Relaxed structures from a DFT study of octafluorocyclobutane adsorbed on bare monoclinic HfO2(-111)

They can include metastable forms and reference structures, such as a clean host or a free molecule. Learned potentials proposed many of the starting structures, and made any amorphous part.

A slab (C4F8Hf36O72), relaxed in r2SCAN+rVV10 with the first 36 atoms held:
120
Lattice="11.8704 0 0 -4.9449 11.0328 0 0 0 30" pbc="T T F"
O 7.925 3.174 5
O 2.319 6.852 5
O -3.286 10.529 5
O 10.59 0.415 5.448
O 4.985 4.093 5.448
O -0.62 7.771 5.448
O 4.385 0.5 5.553
O -1.22 4.177 5.553
O 5.045 7.855 5.553
O 8.164 0.628 5.949
Hf 9.442 2.306 5.904
O 2.559 4.306 5.949
Hf 3.837 5.984 5.904
O -3.046 7.983 5.949
Hf -1.768 9.662 5.904
O 1.771 1.988 6.135
O 8.036 5.665 6.135
O 2.431 9.343 6.135
Hf 3.791 2.556 6.16
Hf -1.815 6.234 6.16
Hf 4.451 9.911 6.16
Hf 6.25 0.095 6.445
Hf 0.579 0.316 6.425
Hf 0.645 3.773 6.445
Hf 6.844 3.994 6.425
Hf 6.91 7.45 6.445
Hf 1.239 7.671 6.425
O 5.826 2.099 6.943
O 0.221 5.776 6.943
O 6.486 9.454 6.943
O -0.571 2.208 7.154
O 5.695 5.886 7.154
O 0.089 9.564 7.154
O 8.513 3.061 7.492
O 2.908 6.738 7.492
O -2.697 10.416 7.492
O 3.735 2.886 8.132
O -1.87 6.569 8.131
O 4.395 10.242 8.13
O 6.634 0.181 8.496
O 1.031 3.856 8.497
O 7.296 7.536 8.498
O 0.226 0.261 8.733
O 6.49 3.939 8.732
O 0.885 7.617 8.733
Hf 5.485 2.022 9.032
Hf -0.119 5.7 9.03
Hf 6.148 9.378 9.033
O 4.214 0.429 9.209
O -1.389 4.106 9.203
O 4.878 7.784 9.212
Hf -0.287 2.236 9.274
Hf 5.978 5.913 9.274
Hf 0.373 9.594 9.279
Hf 8.539 3.538 9.499
Hf 2.933 7.214 9.499
Hf -2.672 10.888 9.504
O 9.64 1.672 9.569
O 4.033 5.345 9.566
O -1.568 9.023 9.577
Hf 8.37 0.078 9.738
Hf 2.766 3.753 9.741
Hf -2.841 7.431 9.746
O 1.762 1.832 10.046
O 8.028 5.515 10.043
O 2.422 9.192 10.042
O 7.219 1.918 10.279
O 1.615 5.596 10.277
O -3.987 9.274 10.284
O 4.521 2.893 10.643
O -1.09 6.562 10.641
O 5.175 10.255 10.632
O -0.267 2.7 11.286
O 5.99 6.348 11.289
O 0.398 10.066 11.289
O 8.818 3.566 11.618
O 3.219 7.243 11.619
O -2.393 10.917 11.638
O 8.033 -0.001 11.829
O 2.423 3.677 11.827
O -3.187 7.349 11.837
Hf 7.609 2.003 12.331
Hf 2.004 5.677 12.329
Hf 2.069 9.135 12.348
Hf -3.601 9.354 12.345
Hf 1.406 1.777 12.35
Hf 7.672 5.455 12.355
Hf 4.462 3.223 12.613
Hf -1.138 6.886 12.608
O 0.883 7.459 12.649
Hf 5.119 10.568 12.602
O 0.213 0.102 12.658
O 6.488 3.785 12.671
O 6.328 8.812 12.739
O 5.693 1.469 12.828
O 0.092 5.138 12.826
Hf -1.193 3.462 12.873
Hf 5.071 7.146 12.862
Hf -0.524 10.828 12.885
O 9.468 1.601 13.228
O 3.863 5.272 13.23
O -1.694 8.921 13.189
O 3.268 1.695 13.318
O -2.336 5.347 13.327
O 3.927 9.037 13.335
O 0.327 2.597 13.779
O 6.6 6.303 13.78
O 1.004 9.962 13.778
F -3.82 9.367 14.945
F -2.767 7.488 15.42
F -1.508 10.693 15.354
C -2.967 8.739 15.802
F -0.575 8.853 16.134
C -1.677 9.584 16.112
C -3.432 8.91 17.294
F 7.22 9.421 17.452
C -2.245 9.91 17.543
F 2.288 0.143 17.655
F -3.306 7.777 17.99
F -1.437 9.592 18.552

A slab (C4F8Hf36O72), relaxed in r2SCAN+rVV10 with the first 36 atoms held:
120
Lattice="11.8704 0 0 -4.9449 11.0328 0 0 0 30" pbc="T T F"
O 7.925 3.174 5
O 2.319 6.852 5
O -3.286 10.529 5
O 10.59 0.415 5.448
O 4.985 4.093 5.448
O -0.62 7.771 5.448
O 4.385 0.5 5.553
O -1.22 4.177 5.553
O 5.045 7.855 5.553
O 8.164 0.628 5.949
Hf 9.442 2.306 5.904
O 2.559 4.306 5.949
Hf 3.837 5.984 5.904
O -3.046 7.983 5.949
Hf -1.768 9.662 5.904
O 1.771 1.988 6.135
O 8.036 5.665 6.135
O 2.431 9.343 6.135
Hf 3.791 2.556 6.16
Hf -1.815 6.234 6.16
Hf 4.451 9.911 6.16
Hf 6.25 0.095 6.445
Hf 0.579 0.316 6.425
Hf 0.645 3.773 6.445
Hf 6.844 3.994 6.425
Hf 6.91 7.45 6.445
Hf 1.239 7.671 6.425
O 5.826 2.099 6.943
O 0.221 5.776 6.943
O 6.486 9.454 6.943
O -0.571 2.208 7.154
O 5.695 5.886 7.154
O 0.089 9.564 7.154
O 8.513 3.061 7.492
O 2.908 6.738 7.492
O -2.697 10.416 7.492
O 3.737 2.896 8.132
O -1.867 6.573 8.129
O 4.398 10.249 8.13
O 6.638 0.182 8.496
O 1.033 3.86 8.498
O 7.296 7.537 8.496
O 0.226 0.263 8.733
O 6.49 3.941 8.734
O 0.886 7.617 8.735
Hf 5.486 2.024 9.031
Hf -0.118 5.7 9.033
Hf 6.146 9.379 9.032
O 4.213 0.43 9.188
O -1.39 4.107 9.191
O 4.873 7.786 9.195
Hf -0.286 2.24 9.274
Hf 5.978 5.918 9.276
Hf 0.374 9.596 9.274
Hf 8.54 3.54 9.499
Hf 2.934 7.215 9.503
Hf -2.671 10.896 9.5
O 9.645 1.67 9.578
O 4.039 5.348 9.583
O -1.564 9.025 9.584
Hf 8.372 0.079 9.74
Hf 2.766 3.755 9.746
Hf -2.84 7.432 9.738
O 1.762 1.838 10.042
O 8.027 5.516 10.039
O 2.423 9.193 10.04
O 7.221 1.92 10.277
O 1.616 5.597 10.284
O -3.989 9.275 10.277
O 4.513 2.877 10.645
O -1.101 6.548 10.639
O 5.176 10.238 10.644
O -0.257 2.728 11.281
O 6.014 6.413 11.28
O 0.41 10.102 11.276
O 8.831 3.571 11.617
O 3.223 7.254 11.631
O -2.383 10.926 11.619
O 8.036 0.007 11.828
O 2.42 3.681 11.835
O -3.176 7.362 11.829
Hf 1.413 1.787 12.348
Hf 7.613 2.007 12.329
Hf 7.681 5.462 12.342
Hf 2.004 5.688 12.336
Hf 2.074 9.143 12.336
Hf -3.598 9.364 12.327
O 0.219 0.117 12.63
Hf 4.471 3.22 12.614
O 6.488 3.792 12.623
Hf -1.144 6.905 12.606
O 0.86 7.483 12.566
Hf 5.125 10.583 12.613
O 0.093 5.161 12.849
O 6.361 8.835 12.844
O 5.707 1.474 12.853
Hf -1.186 3.478 12.87
Hf 5.089 7.158 12.876
Hf -0.524 10.83 12.87
O 9.475 1.605 13.226
O 3.899 5.26 13.174
O -1.736 8.959 13.223
O 3.271 1.68 13.326
O -2.336 5.362 13.324
O 3.93 9.05 13.324
O 0.327 2.601 13.775
O 6.606 6.278 13.772
O 0.987 9.942 13.772
F 2.141 6.425 14.951
F 2.429 3.843 15.458
F 4.224 6.851 15.519
F 4.605 4.096 15.573
C 3.143 6.109 15.801
C 3.422 4.569 15.977
C 2.734 6.196 17.315
C 3.282 4.74 17.533
F 1.408 6.267 17.469
F 3.337 7.153 18.013
F 2.455 3.893 18.136
F 4.474 4.743 18.141

A slab (C4F8Hf36O72), relaxed in r2SCAN+rVV10 with the first 36 atoms held:
120
Lattice="11.8704 0 0 -4.9449 11.0328 0 0 0 30" pbc="T T F"
O 7.925 3.174 5
O 2.319 6.852 5
O -3.286 10.529 5
O 10.59 0.415 5.448
O 4.985 4.093 5.448
O -0.62 7.771 5.448
O 4.385 0.5 5.553
O -1.22 4.177 5.553
O 5.045 7.855 5.553
O 8.164 0.628 5.949
Hf 9.442 2.306 5.904
O 2.559 4.306 5.949
Hf 3.837 5.984 5.904
O -3.046 7.983 5.949
Hf -1.768 9.662 5.904
O 1.771 1.988 6.135
O 8.036 5.665 6.135
O 2.431 9.343 6.135
Hf 3.791 2.556 6.16
Hf -1.815 6.234 6.16
Hf 4.451 9.911 6.16
Hf 6.25 0.095 6.445
Hf 0.579 0.316 6.425
Hf 0.645 3.773 6.445
Hf 6.844 3.994 6.425
Hf 6.91 7.45 6.445
Hf 1.239 7.671 6.425
O 5.826 2.099 6.943
O 0.221 5.776 6.943
O 6.486 9.454 6.943
O -0.571 2.208 7.154
O 5.695 5.886 7.154
O 0.089 9.564 7.154
O 8.513 3.061 7.492
O 2.908 6.738 7.492
O -2.697 10.416 7.492
O 3.736 2.891 8.129
O -1.87 6.565 8.131
O 4.396 10.248 8.131
O 6.637 0.181 8.498
O 1.028 3.86 8.496
O 7.297 7.535 8.497
O 0.224 0.263 8.733
O 6.491 3.939 8.733
O 0.886 7.617 8.732
Hf 5.488 2.023 9.033
Hf -0.12 5.701 9.032
Hf 6.146 9.379 9.031
O 4.217 0.429 9.205
O -1.391 4.107 9.207
O 4.875 7.785 9.197
Hf -0.288 2.24 9.278
Hf 5.978 5.916 9.275
Hf 0.373 9.592 9.274
Hf 8.538 3.533 9.504
Hf 2.934 7.218 9.499
Hf -2.672 10.893 9.498
O 9.643 1.669 9.577
O 4.037 5.35 9.575
O -1.571 9.024 9.568
Hf 8.369 0.077 9.745
Hf 2.765 3.757 9.737
Hf -2.839 7.432 9.741
O 1.762 1.838 10.04
O 8.028 5.51 10.047
O 2.423 9.194 10.043
O 7.222 1.92 10.283
O 1.615 5.598 10.278
O -3.99 9.275 10.277
O 4.509 2.891 10.631
O -1.085 6.569 10.643
O 5.174 10.239 10.642
O -0.263 2.713 11.289
O 6.004 6.396 11.283
O 0.389 10.041 11.286
O 8.824 3.562 11.639
O 3.216 7.248 11.62
O -2.386 10.922 11.617
O 8.024 0 11.836
O 2.428 3.68 11.828
O -3.18 7.358 11.827
Hf 1.411 1.782 12.344
Hf 7.609 2.003 12.346
Hf 7.674 5.459 12.345
Hf 2.005 5.684 12.33
Hf -3.601 9.358 12.329
Hf 2.068 9.139 12.355
O 0.223 0.108 12.646
Hf 4.458 3.219 12.6
O 6.471 3.79 12.618
Hf -1.143 6.904 12.613
Hf 5.128 10.57 12.61
O 0.882 7.466 12.661
O 5.674 1.465 12.764
O 0.089 5.151 12.83
O 6.359 8.821 12.835
Hf -1.18 3.476 12.886
Hf 5.075 7.146 12.872
Hf -0.534 10.828 12.862
O 9.511 1.566 13.2
O 3.864 5.281 13.225
O -1.742 8.954 13.229
O 3.267 1.683 13.331
O -2.337 5.374 13.319
O 3.928 9.035 13.332
O 0.351 2.61 13.775
O 6.591 6.272 13.776
O 0.99 9.976 13.779
F 7.428 2.267 14.904
F 9.823 3.347 15.405
F 8.166 0.297 15.553
C 8.168 1.592 15.827
F 10.593 1.348 15.948
C 9.593 2.199 16.091
C 7.739 1.946 17.299
F 6.8 2.892 17.361
C 9.19 2.485 17.587
F 9.243 3.768 17.939
F 7.386 0.89 18.029
F 9.868 1.734 18.458

A slab (C4F8Hf36O72), relaxed in r2SCAN+rVV10 with the first 36 atoms held:
120
Lattice="11.8704 0 0 -4.9449 11.0328 0 0 0 30" pbc="T T F"
O 7.925 3.174 5
O 2.319 6.852 5
O -3.286 10.529 5
O 10.59 0.415 5.448
O 4.985 4.093 5.448
O -0.62 7.771 5.448
O 4.385 0.5 5.553
O -1.22 4.177 5.553
O 5.045 7.855 5.553
O 8.164 0.628 5.949
Hf 9.442 2.306 5.904
O 2.559 4.306 5.949
Hf 3.837 5.984 5.904
O -3.046 7.983 5.949
Hf -1.768 9.662 5.904
O 1.771 1.988 6.135
O 8.036 5.665 6.135
O 2.431 9.343 6.135
Hf 3.791 2.556 6.16
Hf -1.815 6.234 6.16
Hf 4.451 9.911 6.16
Hf 6.25 0.095 6.445
Hf 0.579 0.316 6.425
Hf 0.645 3.773 6.445
Hf 6.844 3.994 6.425
Hf 6.91 7.45 6.445
Hf 1.239 7.671 6.425
O 5.826 2.099 6.943
O 0.221 5.776 6.943
O 6.486 9.454 6.943
O -0.571 2.208 7.154
O 5.695 5.886 7.154
O 0.089 9.564 7.154
O 8.513 3.061 7.492
O 2.908 6.738 7.492
O -2.697 10.416 7.492
O 3.74 2.901 8.129
O -1.866 6.575 8.13
O 4.398 10.255 8.13
O 6.638 0.183 8.497
O 1.032 3.86 8.496
O 7.299 7.538 8.495
O 0.225 0.263 8.734
O 6.491 3.941 8.737
O 0.886 7.62 8.733
Hf 5.486 2.025 9.037
Hf -0.118 5.701 9.032
Hf 6.146 9.379 9.031
O 4.212 0.429 9.18
O -1.394 4.11 9.188
O 4.871 7.787 9.177
Hf -0.287 2.242 9.271
Hf 5.979 5.92 9.274
Hf 0.374 9.599 9.273
Hf 8.538 3.537 9.503
Hf 2.935 7.221 9.499
Hf -2.67 10.895 9.499
O 9.646 1.672 9.584
O 4.045 5.349 9.594
O -1.563 9.026 9.584
Hf 8.37 0.081 9.743
Hf 2.77 3.754 9.742
Hf -2.837 7.435 9.739
O 1.762 1.839 10.039
O 8.03 5.517 10.041
O 2.421 9.197 10.043
O 7.222 1.917 10.283
O 1.618 5.601 10.275
O -3.99 9.273 10.277
O 4.497 2.856 10.646
O -1.091 6.556 10.645
O 5.171 10.231 10.645
O -0.245 2.749 11.271
O 6.026 6.459 11.268
O 0.412 10.113 11.278
O 8.839 3.573 11.628
O 3.225 7.26 11.618
O -2.379 10.922 11.611
O 8.029 0.014 11.835
O 2.431 3.692 11.833
O -3.169 7.365 11.832
Hf 1.417 1.788 12.333
Hf 7.615 2.015 12.339
Hf 7.68 5.47 12.327
Hf 2.007 5.695 12.323
Hf 2.076 9.151 12.345
Hf -3.596 9.366 12.327
O 6.458 3.817 12.483
O 0.223 0.12 12.608
Hf 4.461 3.242 12.622
Hf -1.139 6.905 12.613
O 0.877 7.482 12.614
Hf 5.131 10.587 12.611
O 0.099 5.166 12.85
O 5.716 1.501 12.915
Hf -1.176 3.48 12.863
Hf 5.084 7.163 12.865
O 6.37 8.839 12.871
Hf -0.526 10.838 12.87
O 9.514 1.589 13.191
O 3.867 5.296 13.218
O -1.731 8.97 13.226
O 3.265 1.677 13.297
O -2.335 5.367 13.324
O 3.931 9.049 13.326
O 0.339 2.603 13.767
O 6.583 6.251 13.767
O 0.989 9.958 13.774
F 7.557 2.762 14.876
F 4.953 3.285 15.16
F 7.311 0.799 15.825
F 4.656 1.2 15.828
C 6.951 2.071 15.872
C 5.397 2.287 15.97
F 7.683 3.954 17.211
C 7.131 2.742 17.283
C 5.568 2.791 17.452
F 5.061 3.994 17.702
F 7.771 1.989 18.175
F 5.117 1.899 18.338
